Relaxed structures: P63/mcm Y5Si3(10-10) on I4/mmm In(101)

2 cells of Y5Si3(10-10) on 12 of In(101), with [0001] along [010]; the film is strained by +3.7% and +2.5% in the plane and −1.2% along its normal. The learned potential PET-MAD placed the film on the substrate, for up to three pairs of terminations. DFT then relaxed up to 6 Å on each side of the interface, with the rest of the substrate held and the rest of the film rigid, and the same atoms of each slab alone.

The interface (60 In, 24 Si and 40 Y atoms), relaxed in r2SCAN+rVV10:
124
Lattice="-6.614 0 0 0 -17.2913 0 0 0 40.32" pbc="T T F"
In -4.96 -16.241 7.409
In -1.653 -16.241 7.409
In -3.307 -13.36 7.409
In 0 -13.36 7.409
In -4.96 -10.478 7.409
In -1.653 -10.478 7.409
In -3.307 -7.596 7.409
In 0 -7.596 7.409
In -4.96 -4.714 7.409
In -1.653 -4.714 7.409
In -3.307 -1.832 7.409
In 0 -1.832 7.409
In -3.307 -17.227 10.116
In 0 -17.227 10.116
In -4.96 -14.345 10.116
In -1.653 -14.345 10.116
In -3.307 -11.464 10.116
In 0 -11.464 10.116
In -4.96 -8.582 10.116
In -1.653 -8.582 10.116
In -3.307 -5.7 10.116
In 0 -5.7 10.116
In -4.96 -2.818 10.116
In -1.653 -2.818 10.116
In -3.307 -15.322 12.747
In 0 -15.322 12.747
In -4.96 -12.441 12.747
In -1.653 -12.441 12.747
In -3.307 -9.559 12.747
In 0 -9.559 12.747
In -4.96 -6.677 12.747
In -1.653 -6.677 12.747
In -3.307 -3.795 12.747
In 0 -3.795 12.747
In -4.96 -0.913 12.747
In -1.653 -0.913 12.747
In -5.615 -10.423 15.411
In -5.906 -1.783 15.426
In -5.567 -15.737 15.54
In -2.201 -15.597 15.482
In -2.396 -10.29 15.531
In -2.693 -6.956 15.497
In -2.547 -1.635 15.544
In -5.976 -7.084 15.557
In -4.009 -13.044 15.748
In -0.737 -12.94 15.757
In -0.902 -4.384 15.758
In -4.168 -4.309 15.755
In -4.209 -8.661 17.556
In -0.909 -8.715 17.561
In -0.753 -0.062 17.556
In -4.049 -0.014 17.566
In -5.794 -13.857 18.241
In -5.73 -5.216 18.245
In -2.459 -12.153 18.257
In -2.47 -3.517 18.262
In -2.368 -15.096 18.887
In -5.779 -10.919 18.878
In -2.48 -6.46 18.894
In -5.684 -2.276 18.875
Y -5.759 -16.344 20.227
Y -2.563 -9.667 20.231
Y -5.884 -7.703 20.222
Y -2.464 -1.026 20.231
Y -4.082 -13.078 20.958
Y -0.777 -12.933 20.999
Y -4.072 -4.451 21.007
Y -0.765 -4.282 20.956
Si -2.358 -15.677 21.51
Si -5.627 -10.343 21.508
Si -2.303 -7.028 21.516
Si -5.653 -1.698 21.506
Si -5.773 -14.731 22.848
Si -2.513 -11.289 22.849
Si -5.828 -6.091 22.845
Si -2.467 -2.647 22.851
Y -4.064 -17.289 23.35
Y -4.075 -8.6 23.346
Y -0.754 -0.094 23.348
Y -0.766 -8.781 23.351
Y -2.37 -14.056 23.969
Y -5.649 -11.968 23.969
Y -2.335 -5.41 23.973
Y -5.674 -3.323 23.967
Si -2.404 -16.422 25.735
Y -5.71 -15.112 25.735
Y -2.404 -10.912 25.735
Si -5.709 -9.602 25.735
Si -2.404 -7.777 25.735
Y -5.71 -6.467 25.735
Y -2.404 -2.266 25.735
Si -5.709 -0.956 25.735
Y -2.404 -14.059 27.491
Y -5.712 -11.964 27.491
Y -2.404 -5.413 27.491
Y -5.712 -3.319 27.491
Y -4.057 -8.691 28.128
Y -0.751 -8.687 28.127
Y -4.057 -0.046 28.128
Y -0.751 -0.042 28.127
Si -5.708 -14.735 28.578
Si -2.401 -11.288 28.578
Si -5.708 -6.089 28.578
Si -2.401 -2.642 28.578
Si -2.398 -15.648 30.197
Si -5.712 -10.376 30.194
Si -2.398 -7.003 30.197
Si -5.712 -1.73 30.194
Y -4.056 -13.011 30.475
Y -0.748 -13.015 30.478
Y -4.056 -4.365 30.475
Y -0.748 -4.369 30.478
Y -5.711 -16.279 31.173
Y -2.404 -9.745 31.171
Y -5.711 -7.634 31.173
Y -2.404 -1.1 31.171
Si -5.705 -14.051 32.771
Si -2.401 -11.977 32.763
Si -5.705 -5.405 32.771
Si -2.401 -3.331 32.763
Y -2.425 -14.771 32.965
Y -5.716 -11.251 32.963
Y -2.425 -6.125 32.965
Y -5.716 -2.606 32.963

The strained slab of P63/mcm Y5Si3(10-10) alone (24 Si and 40 Y atoms), relaxed in r2SCAN+rVV10:
64
Lattice="-6.614 0 0 0 -17.2913 0 0 0 25.6" pbc="T T F"
Y -6.021 -16.229 6.52
Y -2.714 -9.859 6.521
Y -6.021 -7.583 6.521
Y -2.713 -1.213 6.521
Y -4.064 -13.258 7.078
Y -0.757 -12.829 7.075
Y -4.064 -4.612 7.076
Y -0.757 -4.184 7.077
Si -2.331 -15.734 7.33
Si -5.639 -10.352 7.329
Si -2.332 -7.088 7.33
Si -5.639 -1.707 7.329
Si -5.867 -14.729 8.984
Si -2.557 -11.359 8.983
Si -5.865 -6.083 8.984
Si -2.559 -2.713 8.983
Y -4.113 -17.239 9.424
Y -0.806 -8.847 9.425
Y -4.113 -8.594 9.424
Y -0.806 -0.203 9.425
Y -2.305 -14.113 10.046
Y -5.615 -11.974 10.045
Y -2.307 -5.468 10.046
Y -5.613 -3.328 10.046
Si -2.414 -16.454 11.829
Y -5.719 -15.144 11.829
Y -2.414 -10.944 11.829
Si -5.719 -9.633 11.829
Si -2.414 -7.808 11.829
Y -5.719 -6.498 11.829
Y -2.414 -2.298 11.829
Si -5.719 -0.988 11.829
Y -2.414 -14.091 13.585
Y -5.722 -11.996 13.585
Y -2.414 -5.445 13.585
Y -5.722 -3.351 13.585
Y -4.067 -8.723 14.222
Y -0.761 -8.719 14.22
Y -4.067 -0.077 14.222
Y -0.761 -0.073 14.22
Si -5.718 -14.766 14.672
Si -2.411 -11.32 14.671
Si -5.718 -6.121 14.672
Si -2.411 -2.674 14.671
Si -2.408 -15.68 16.29
Si -5.722 -10.408 16.287
Si -2.408 -7.034 16.29
Si -5.722 -1.762 16.287
Y -4.066 -13.043 16.568
Y -0.758 -13.047 16.571
Y -4.066 -4.397 16.568
Y -0.758 -4.401 16.571
Y -5.721 -16.311 17.266
Y -2.413 -9.777 17.265
Y -5.721 -7.665 17.266
Y -2.413 -1.132 17.265
Si -5.715 -14.082 18.864
Si -2.411 -12.008 18.856
Si -5.715 -5.437 18.864
Si -2.411 -3.363 18.856
Y -2.435 -14.802 19.059
Y -5.726 -11.283 19.056
Y -2.435 -6.157 19.059
Y -5.726 -2.637 19.056

The interface (60 In, 24 Si and 40 Y atoms), relaxed in r2SCAN+rVV10:
124
Lattice="-6.614 0 0 0 -17.2913 0 0 0 38.4" pbc="T T F"
In -4.96 -16.241 6.502
In -1.653 -16.241 6.502
In -3.307 -13.36 6.502
In 0 -13.36 6.502
In -4.96 -10.478 6.502
In -1.653 -10.478 6.502
In -3.307 -7.596 6.502
In 0 -7.596 6.502
In -4.96 -4.714 6.502
In -1.653 -4.714 6.502
In -3.307 -1.832 6.502
In 0 -1.832 6.502
In -3.307 -17.227 9.21
In 0 -17.227 9.21
In -4.96 -14.345 9.21
In -1.653 -14.345 9.21
In -3.307 -11.464 9.21
In 0 -11.464 9.21
In -4.96 -8.582 9.21
In -1.653 -8.582 9.21
In -3.307 -5.7 9.21
In 0 -5.7 9.21
In -4.96 -2.818 9.21
In -1.653 -2.818 9.21
In -3.307 -15.322 11.841
In 0 -15.322 11.841
In -4.96 -12.441 11.841
In -1.653 -12.441 11.841
In -3.307 -9.559 11.841
In 0 -9.559 11.841
In -4.96 -6.677 11.841
In -1.653 -6.677 11.841
In -3.307 -3.795 11.841
In 0 -3.795 11.841
In -4.96 -0.913 11.841
In -1.653 -0.913 11.841
In -3.277 -12.991 14.434
In -4.993 -4.347 14.441
In -0.031 -13.322 14.456
In -1.623 -4.675 14.458
In -4.823 -16.025 14.586
In -1.645 -16.043 14.595
In -2.028 -10.078 14.639
In -3.437 -7.388 14.583
In -0.003 -7.398 14.59
In -2.917 -1.68 14.649
In -6.228 -1.424 14.639
In -5.343 -10.323 14.656
In -0.779 -11.466 16.939
In -0.846 -2.818 16.939
In -4.274 -14.161 16.968
In -3.959 -5.516 16.965
In -0.815 -14.431 17.319
In -4.114 -11.152 17.329
In -0.804 -5.784 17.314
In -4.12 -2.506 17.329
In -2.521 -17.055 17.419
In -5.714 -8.405 17.416
In -5.783 -17.134 17.48
In -2.458 -8.486 17.478
Si -3.912 -15.336 19.39
Si -0.562 -10.238 19.365
Si -4.303 -6.691 19.389
Si -1.043 -1.591 19.366
Y -5.711 -12.836 19.694
Y -2.404 -12.741 19.658
Y -2.518 -4.188 19.694
Y -5.824 -4.098 19.655
Y -0.8 -16.058 20.163
Y -4.149 -9.514 20.172
Y -0.825 -7.413 20.16
Y -4.09 -0.867 20.171
Y -4.062 -14.965 22.085
Si -0.793 -13.731 22.061
Si -4.082 -11.842 22.058
Y -0.773 -10.605 22.074
Y -4.168 -6.319 22.085
Si -0.817 -5.085 22.06
Si -4.145 -3.197 22.058
Y -0.841 -1.961 22.075
Y -0.791 -16.059 23.802
Y -4.096 -9.515 23.803
Y -0.82 -7.413 23.802
Y -4.125 -0.869 23.803
Y -5.765 -12.789 24.448
Y -2.459 -12.785 24.447
Y -5.765 -4.143 24.448
Y -2.459 -4.139 24.447
Si -4.11 -15.408 24.92
Si -0.805 -10.165 24.919
Si -4.11 -6.762 24.92
Si -0.805 -1.519 24.919
Si -0.806 -14.488 26.409
Si -4.112 -11.085 26.409
Si -0.806 -5.842 26.409
Si -4.112 -2.439 26.409
Y -5.766 -17.11 26.878
Y -2.458 -17.109 26.882
Y -5.766 -8.464 26.878
Y -2.458 -8.463 26.882
Y -4.087 -13.818 27.52
Y -0.784 -11.755 27.517
Y -4.087 -5.172 27.52
Y -0.784 -3.11 27.517
Y -0.791 -14.896 29.239
Y -4.135 -10.682 29.244
Y -0.791 -6.251 29.239
Y -4.135 -2.036 29.244
Si -4.15 -16.12 29.276
Si -0.821 -9.456 29.275
Si -4.15 -7.474 29.276
Si -0.821 -0.81 29.275
Y -4.429 -13.741 31.171
Y -1.124 -11.838 31.163
Y -4.429 -5.096 31.171
Y -1.124 -3.192 31.163
Y -5.721 -17.226 31.545
Y -2.417 -16.989 31.519
Y -5.721 -8.58 31.545
Y -2.417 -8.344 31.519
Si -0.537 -14.713 32.033
Si -3.83 -10.867 32.032
Si -0.537 -6.068 32.033
Si -3.83 -2.221 32.032

The strained slab of P63/mcm Y5Si3(10-10) alone (24 Si and 40 Y atoms), relaxed in r2SCAN+rVV10:
64
Lattice="-6.614 0 0 0 -17.2913 0 0 0 25.92" pbc="T T F"
Si -3.838 -15.167 6.593
Si -0.533 -10.377 6.593
Si -3.839 -6.522 6.593
Si -0.533 -1.732 6.593
Y -5.726 -12.884 7.094
Y -2.42 -12.661 7.1
Y -5.726 -4.237 7.098
Y -2.42 -4.016 7.097
Y -1.099 -16.128 7.433
Y -4.405 -9.418 7.43
Y -1.099 -7.482 7.433
Y -4.405 -0.772 7.431
Y -4.116 -15.011 9.37
Si -0.822 -13.75 9.359
Si -4.133 -11.795 9.359
Y -0.804 -10.534 9.37
Y -4.116 -6.365 9.37
Si -0.823 -5.104 9.359
Si -4.13 -3.149 9.359
Y -0.809 -1.888 9.369
Y -0.77 -16.042 11.096
Y -4.074 -9.502 11.095
Y -0.771 -7.396 11.096
Y -4.076 -0.856 11.096
Y -5.761 -12.774 11.744
Y -2.455 -12.77 11.743
Y -5.761 -4.128 11.744
Y -2.455 -4.124 11.743
Si -4.107 -15.393 12.216
Si -0.801 -10.15 12.215
Si -4.107 -6.747 12.216
Si -0.801 -1.504 12.215
Si -0.802 -14.473 13.704
Si -4.108 -11.07 13.705
Si -0.802 -5.827 13.704
Si -4.108 -2.424 13.705
Y -5.763 -17.095 14.174
Y -2.454 -17.094 14.178
Y -5.763 -8.449 14.174
Y -2.454 -8.448 14.178
Y -4.084 -13.803 14.816
Y -0.78 -11.74 14.813
Y -4.084 -5.157 14.816
Y -0.78 -3.094 14.813
Y -0.787 -14.881 16.535
Y -4.132 -10.667 16.54
Y -0.787 -6.236 16.535
Y -4.132 -2.021 16.54
Si -4.146 -16.105 16.572
Si -0.817 -9.441 16.571
Si -4.146 -7.459 16.572
Si -0.817 -0.795 16.571
Y -4.425 -13.726 18.467
Y -1.121 -11.823 18.459
Y -4.425 -5.08 18.467
Y -1.121 -3.177 18.459
Y -5.717 -17.211 18.841
Y -2.413 -16.974 18.815
Y -5.717 -8.565 18.841
Y -2.413 -8.329 18.815
Si -0.533 -14.698 19.329
Si -3.826 -10.851 19.328
Si -0.533 -6.053 19.329
Si -3.826 -2.206 19.328

The interface (60 In, 24 Si and 40 Y atoms), relaxed in r2SCAN+rVV10:
124
Lattice="-6.614 0 0 0 -17.2913 0 0 0 38.4" pbc="T T F"
In -4.96 -16.241 6.52
In -1.653 -16.241 6.52
In -3.307 -13.36 6.52
In 0 -13.36 6.52
In -4.96 -10.478 6.52
In -1.653 -10.478 6.52
In -3.307 -7.596 6.52
In 0 -7.596 6.52
In -4.96 -4.714 6.52
In -1.653 -4.714 6.52
In -3.307 -1.832 6.52
In 0 -1.832 6.52
In -3.307 -17.227 9.228
In 0 -17.227 9.228
In -4.96 -14.345 9.228
In -1.653 -14.345 9.228
In -3.307 -11.464 9.228
In 0 -11.464 9.228
In -4.96 -8.582 9.228
In -1.653 -8.582 9.228
In -3.307 -5.7 9.228
In 0 -5.7 9.228
In -4.96 -2.818 9.228
In -1.653 -2.818 9.228
In -3.307 -15.322 11.859
In 0 -15.322 11.859
In -4.96 -12.441 11.859
In -1.653 -12.441 11.859
In -3.307 -9.559 11.859
In 0 -9.559 11.859
In -4.96 -6.677 11.859
In -1.653 -6.677 11.859
In -3.307 -3.795 11.859
In 0 -3.795 11.859
In -4.96 -0.913 11.859
In -1.653 -0.913 11.859
In -3.3 -6.282 14.365
In -6.605 -2.27 14.371
In -3.232 -2.127 14.425
In -5.482 -16.727 14.509
In -1.415 -14.93 14.458
In -2.232 -10.948 14.473
In -6.491 -7.055 14.507
In -4.288 -13.761 14.599
In -5.609 -10.437 14.576
In -1.23 -4.742 16.018
In -4.783 -4.285 16.014
In -2.916 -16.799 16.185
In -0.18 -12.881 16.182
In -2.298 -8.354 16.212
In -3.826 -11.672 16.986
In -5.383 -8.531 17.029
In -1.266 -2.017 17.175
In -6.114 -16.758 17.454
In -1.005 -10.552 17.759
In -4.356 -1.965 17.782
In -4.051 -14.683 18.186
In -4.233 -6.042 18.306
In -1.135 -14.539 18.384
In -1.112 -6.508 18.355
Y -6.327 -3.915 19.299
Y -2.407 -17.249 19.383
Y -5.748 -12.443 19.436
Y -3.077 -8.747 19.378
Si -2.777 -11.575 19.721
Si -5.929 -9.605 19.733
Si -2.567 -2.895 19.691
Si -6.138 -1.042 19.75
Y -5.916 -15.891 21.068
Y -6.064 -7.231 21.142
Y -2.729 -5.269 21.146
Y -2.64 -13.91 21.196
Y -4.351 -1.968 21.823
Y -1.063 -10.558 21.862
Y -4.361 -10.589 22.004
Y -1.051 -1.93 22.013
Si -6.033 -4.562 22.242
Si -2.724 -16.606 22.259
Si -6.008 -13.232 22.277
Si -2.735 -7.95 22.258
Si -2.656 -12.315 23.815
Si -6.058 -8.845 23.807
Si -2.751 -3.674 23.804
Si -5.944 -0.199 23.793
Y -4.362 -14.908 24.257
Y -1.057 -14.909 24.253
Y -4.362 -6.262 24.257
Y -1.057 -6.263 24.253
Y -6.015 -11.633 24.891
Y -2.709 -9.537 24.891
Y -6.015 -2.987 24.891
Y -2.709 -0.892 24.891
Y -6.016 -17.131 26.648
Si -2.708 -15.82 26.648
Si -6.017 -13.996 26.648
Y -2.708 -12.685 26.648
Y -6.016 -8.485 26.648
Si -2.708 -7.175 26.648
Si -6.017 -5.35 26.648
Y -2.708 -4.04 26.648
Y -6.02 -11.645 28.398
Y -2.714 -9.524 28.398
Y -6.02 -2.999 28.398
Y -2.714 -0.878 28.398
Y -4.36 -14.904 29.034
Y -1.051 -14.911 29.042
Y -4.36 -6.258 29.034
Y -1.051 -6.265 29.042
Si -2.704 -12.272 29.502
Si -6.006 -8.894 29.502
Si -2.704 -3.626 29.502
Si -6.006 -0.248 29.502
Si -2.719 -16.586 31.115
Si -6.01 -13.236 31.117
Si -2.719 -7.941 31.115
Si -6.01 -4.59 31.117
Y -4.36 -10.592 31.366
Y -1.054 -10.573 31.362
Y -4.36 -1.947 31.366
Y -1.054 -1.927 31.362
Y -6.001 -16.003 31.936
Y -2.704 -13.811 31.931
Y -6.001 -7.358 31.936
Y -2.704 -5.165 31.931

The strained slab of P63/mcm Y5Si3(10-10) alone (24 Si and 40 Y atoms), relaxed in r2SCAN+rVV10:
64
Lattice="-6.614 0 0 0 -17.2913 0 0 0 25.6" pbc="T T F"
Y -6.327 -12.428 6.483
Y -2.333 -8.857 6.484
Y -6.327 -3.782 6.483
Y -2.333 -0.211 6.484
Si -2.581 -11.64 6.761
Si -6.079 -9.645 6.761
Si -2.581 -2.994 6.761
Si -6.079 -0.999 6.761
Y -6.036 -16.046 8.367
Y -2.624 -13.884 8.367
Y -6.036 -7.401 8.367
Y -2.624 -5.239 8.367
Y -4.33 -10.642 8.902
Y -4.33 -1.996 8.902
Y -1.023 -10.643 9.125
Y -1.023 -1.997 9.125
Si -2.638 -16.65 9.293
Si -6.021 -13.281 9.293
Si -2.638 -8.004 9.293
Si -6.021 -4.635 9.293
Si -2.734 -12.353 10.949
Si -5.925 -8.932 10.949
Si -2.734 -3.707 10.949
Si -5.925 -0.287 10.949
Y -4.329 -14.965 11.384
Y -1.024 -14.966 11.38
Y -4.329 -6.319 11.384
Y -1.024 -6.32 11.38
Y -5.982 -11.69 12.018
Y -2.676 -9.595 12.018
Y -5.982 -3.044 12.018
Y -2.676 -0.949 12.018
Y -5.983 -17.188 13.775
Si -2.675 -15.878 13.775
Si -5.984 -14.053 13.775
Y -2.675 -12.743 13.775
Y -5.983 -8.543 13.775
Si -2.675 -7.232 13.775
Si -5.984 -5.407 13.775
Y -2.675 -4.097 13.775
Y -5.987 -11.703 15.525
Y -2.681 -9.581 15.525
Y -5.987 -3.057 15.525
Y -2.681 -0.935 15.525
Y -4.327 -14.961 16.16
Y -1.018 -14.968 16.169
Y -4.327 -6.316 16.16
Y -1.018 -6.323 16.169
Si -2.67 -12.329 16.629
Si -5.973 -8.951 16.629
Si -2.67 -3.684 16.629
Si -5.973 -0.306 16.629
Si -2.686 -16.644 18.242
Si -5.977 -13.293 18.244
Si -2.686 -7.998 18.242
Si -5.977 -4.647 18.244
Y -4.327 -10.65 18.493
Y -1.021 -10.63 18.489
Y -4.327 -2.004 18.493
Y -1.021 -1.985 18.489
Y -5.968 -16.061 19.063
Y -2.671 -13.868 19.058
Y -5.968 -7.415 19.063
Y -2.671 -5.223 19.058
